Relaxed structures: Fm-3m Cs2PtCl6(110) on Fm-3m PbF2(110)

1 cell of Cs2PtCl6(110) on 3 of PbF2(110), with [1-10] along [1-1-2]; the film is strained by +0.5% and +0.5% in the plane and −0.2% along its normal. The learned potential PET-MAD placed the film on the substrate, for up to three pairs of terminations. DFT then relaxed up to 6 Å on each side of the interface, with the rest of the substrate held and the rest of the film rigid, and the same atoms of each slab alone.

The interface (36 Cl, 12 Cs, 54 F, 27 Pb and 6 Pt atoms), relaxed in r2SCAN+rVV10:
135
Lattice="4.1675 5.8937 0 -8.335 5.8937 0 0 0 53.76" pbc="T T F"
Pb -4.185 5.891 6.842
Pb -0.018 5.891 6.842
Pb 4.15 5.891 6.842
F -6.251 4.497 6.884
F -2.084 4.497 6.884
F 2.084 4.497 6.884
F -6.249 7.282 6.906
F -2.082 7.282 6.906
F 2.086 7.282 6.906
F -0.001 1.4 8.746
Pb -2.087 2.947 8.723
Pb 2.08 2.947 8.723
F -4.171 4.49 8.741
F -0.004 4.49 8.741
F -4.168 7.294 8.746
F -0.001 7.294 8.746
Pb -2.087 8.841 8.723
F -4.171 10.384 8.741
F -6.248 4.429 10.952
F -2.081 4.429 10.952
F 2.087 4.429 10.952
Pb -4.172 5.891 10.967
Pb -0.005 5.891 10.967
Pb 4.163 5.891 10.967
F -6.252 7.351 10.96
F -2.084 7.351 10.96
F 2.083 7.351 10.96
F 0 1.473 13.024
Pb -2.084 2.947 13.024
Pb 2.084 2.947 13.024
F -4.168 4.42 13.024
F 0 4.42 13.024
F -4.168 7.367 13.024
F 0 7.367 13.024
Pb -2.084 8.841 13.024
F -4.168 10.314 13.024
Pb 0 0 15.108
F -2.084 1.473 15.108
F -6.251 4.42 15.108
F -2.084 4.42 15.108
F 2.084 4.42 15.108
Pb -4.167 5.894 15.108
Pb 0 5.894 15.108
F -6.251 7.367 15.108
F -2.084 7.367 15.108
F 0 1.473 17.192
Pb -2.084 2.947 17.192
Pb 2.084 2.947 17.192
F -4.168 4.42 17.192
F 0 4.42 17.192
F -4.168 7.367 17.192
F 0 7.367 17.192
Pb -2.084 8.841 17.192
F -4.168 10.314 17.192
F -6.246 4.446 19.229
F -2.075 4.436 19.247
Pb -4.167 5.898 19.215
Pb 0.014 5.884 19.239
Pb 4.153 5.897 19.223
F -6.267 7.345 19.234
F 2.097 7.345 19.233
F -2.084 7.355 19.247
F 2.068 4.424 19.262
F -4.128 4.476 21.415
F -4.243 7.311 21.423
F 0.06 7.369 21.447
Pb -2.079 8.846 21.388
F 0.017 1.333 21.479
Pb -2.053 2.947 21.475
Pb 2.057 2.931 21.504
F -0.003 4.519 21.457
F -4.202 10.348 21.461
F -2.105 7.181 23.057
F -6.255 4.501 23.233
F -2.117 4.426 23.325
F 2.082 4.496 23.323
Pb -4.147 5.875 23.281
F 2.141 7.3 23.344
Pb -4.165 11.732 23.339
Pb 0.015 5.961 23.359
F -6.285 7.31 23.4
Cl -0.228 8.602 25.723
Cl -2.135 5.889 25.9
Cs -1.203 2.863 27.198
Cs -5.276 5.769 27.374
Cl 0.757 5.945 27.394
Pt -1.147 7.309 27.434
Cl -3.057 8.653 27.422
Cl -0.139 8.709 29.027
Cl -2.081 5.98 29.125
Cl -0.015 0.074 29.24
Cl 1.887 2.766 29.233
Pt 0.935 1.428 30.896
Cl -0.97 2.776 30.875
Cs 0.948 5.846 30.915
Cl -5.49 5.973 30.906
Cs -3.231 8.803 30.926
Cl -0.024 0.079 32.55
Cl 1.889 2.784 32.547
Cl -2.109 5.97 32.828
Cl -0.192 8.675 32.826
Cs -1.155 2.905 34.481
Cs -5.318 5.846 34.479
Cl 0.758 5.97 34.478
Pt -1.151 7.322 34.478
Cl -3.062 8.671 34.48
Cl -2.108 5.972 36.131
Cl -0.195 8.678 36.129
Cl -0.025 0.076 36.41
Cl 1.892 2.781 36.408
Pt 0.933 1.428 38.059
Cl -0.978 2.777 38.061
Cs 0.933 5.846 38.06
Cl -5.493 5.97 38.06
Cs -3.239 8.799 38.062
Cl -0.024 0.079 39.712
Cl 1.889 2.784 39.71
Cl -2.109 5.97 39.991
Cl -0.192 8.675 39.989
Cs -1.144 2.9 41.633
Cs -5.324 5.852 41.634
Cl 0.759 5.972 41.64
Pt -1.149 7.323 41.645
Cl -3.06 8.674 41.646
Cl -2.098 5.979 43.314
Cl -0.198 8.669 43.311
Cl -0.022 0.074 43.545
Cl 1.894 2.778 43.544
Pt 0.935 1.429 45.212
Cl -0.976 2.781 45.216
Cs 1.031 5.781 45.188
Cl -5.49 5.969 45.218
Cs -3.325 8.863 45.2
Cl -0.021 0.077 46.852
Cl 1.889 2.783 46.852

The strained slab of Fm-3m Cs2PtCl6(110) alone (36 Cl, 12 Cs and 6 Pt atoms), relaxed in r2SCAN+rVV10:
54
Lattice="4.1675 5.8937 0 -8.335 5.8937 0 0 0 34.56" pbc="T T F"
Cl -2.1 5.972 6.722
Cl -0.194 8.666 6.722
Cs -1.247 2.971 8.369
Cs -5.212 5.775 8.367
Cl 0.762 5.969 8.364
Pt -1.148 7.32 8.358
Cl -3.057 8.671 8.362
Cl -2.107 5.965 10.027
Cl -0.189 8.676 10.026
Cl -0.014 0.082 10.244
Cl 1.887 2.772 10.242
Pt 0.937 1.428 11.904
Cl -0.972 2.777 11.908
Cs 0.935 5.848 11.915
Cl -5.489 5.972 11.908
Cs -3.23 8.795 11.915
Cl -0.019 0.076 13.56
Cl 1.894 2.781 13.558
Cl -2.104 5.968 13.839
Cl -0.187 8.672 13.837
Cs -1.15 2.903 15.492
Cs -5.313 5.843 15.49
Cl 0.763 5.968 15.489
Pt -1.145 7.32 15.489
Cl -3.057 8.668 15.491
Cl -2.103 5.97 17.142
Cl -0.19 8.675 17.14
Cl -0.02 0.074 17.42
Cl 1.897 2.778 17.419
Pt 0.938 1.426 19.07
Cl -0.973 2.775 19.072
Cs 0.938 5.843 19.071
Cl -5.488 5.968 19.071
Cs -3.233 8.796 19.073
Cl -0.019 0.076 20.723
Cl 1.894 2.781 20.721
Cl -2.104 5.968 21.002
Cl -0.187 8.672 21
Cs -1.139 2.898 22.644
Cs -5.319 5.849 22.645
Cl 0.764 5.969 22.651
Pt -1.144 7.321 22.656
Cl -3.055 8.671 22.657
Cl -2.093 5.977 24.325
Cl -0.193 8.667 24.322
Cl -0.017 0.071 24.556
Cl 1.899 2.776 24.555
Pt 0.94 1.427 26.224
Cl -0.971 2.779 26.227
Cs 1.036 5.778 26.199
Cl -5.485 5.966 26.229
Cs -3.32 8.861 26.211
Cl -0.016 0.075 27.863
Cl 1.894 2.78 27.863
